Relaxed surfaces of CsPt2Se3 (R-3m)

Miller indices refer to the conventional cell with roughly a = 7.5 Å, c = 21.1 Å. A slab's termination, or an adsorbate's site, needn't be the most stable one. Unless it was free, the lattice is the bulk crystal's, which may come from another functional.

A (0001) slab (4 Cs, 8 Pt and 12 Se atoms), relaxed in r2SCAN:
24
Lattice="7.4476 0 0 -3.7238 6.4498 0 0 0 29.3801" pbc="T T F"
Cs 0 0 8.341
Se 3.724 0.052 9.829
Se 1.907 3.199 9.829
Se 5.541 3.199 9.829
Pt 1.87 1.08 11.08
Pt 5.577 1.08 11.08
Pt 0 4.3 11.07
Pt 3.724 4.29 11.08
Se 0 2.1 12.316
Se -1.906 5.4 12.316
Se 1.906 5.4 12.316
Cs 3.724 2.15 13.979
Cs 0 4.3 15.402
Se 1.818 1.05 17.064
Se 5.629 1.05 17.064
Se 3.724 4.35 17.064
Pt 3.724 2.15 18.31
Pt 0 2.16 18.3
Pt -1.854 5.37 18.3
Pt 1.854 5.37 18.3
Se -1.817 3.251 19.551
Se 1.817 3.251 19.551
Se 0 6.398 19.551
Cs 0 0 21.04
